Relaxed point defects in Ba3Fe2O6 (I4/mmm)

Each is one defect in a periodic cell, named by the atoms that it adds and removes. Nearby atoms may have rearranged, and its site needn't be the most stable one. Unless it was free, the lattice is the bulk crystal's, which may come from another functional.

One interstitial O atom (Ba12Fe8O25), relaxed in r2SCAN+U with the lattice free:
45
Lattice="1.9936 1.9833 -10.7662 6.0874 -1.9828 10.7861 1.9931 -5.9429 -10.765" pbc="T T T"
Fe 4.011 -3.976 -19.538
O 4.01 -3.973 -17.551
Ba 3.99 -4.007 -14.716
O 3.938 -1.988 -12.714
O 6.072 -3.872 -12.614
Ba 3.99 -4.004 -10.757
O 6.041 -3.872 -8.912
O 7.989 -5.95 -8.82
O 4.116 -5.946 -8.828
O 1.99 -3.815 -8.832
O 3.825 -1.978 -8.842
O 1.987 -0.138 -8.837
Fe 6.059 -5.947 -8.502
Fe 2.01 -1.978 -8.536
Fe 6.207 -1.981 -8.484
Ba 4.014 -3.974 -6.87
Ba 4.025 0.007 -6.876
Ba 8.129 -4.007 -6.832
O 6.061 -5.95 -6.613
O 1.994 -1.967 -6.606
O 6.093 -1.977 -6.62
O 8.125 -3.979 -4.156
O 4.027 -3.97 -4.142
O 4.058 0.003 -4.149
Ba 6.095 -5.954 -3.886
Ba 6.104 -1.974 -3.892
Ba 1.991 -1.94 -3.93
Fe 3.912 -3.966 -2.278
Fe 4.06 0 -2.261
Fe 8.109 -3.968 -2.226
O 8.132 -5.808 -1.925
O 6.294 -3.969 -1.92
O 4.078 -2.075 -1.85
O 8.129 -2.131 -1.93
O 2.13 0.003 -1.942
O 6.003 -0.002 -1.934
Ba 6.129 -5.988 0.001
Ba 1.997 -1.943 0.002
Ba 6.129 -1.944 -0.006
O 0.023 -0.002 -0.009
O 4.048 -2.075 1.851
O 6.181 -3.959 1.952
Ba 6.128 -1.94 3.954
O 6.11 -1.975 6.788
Fe 6.107 -1.972 8.775
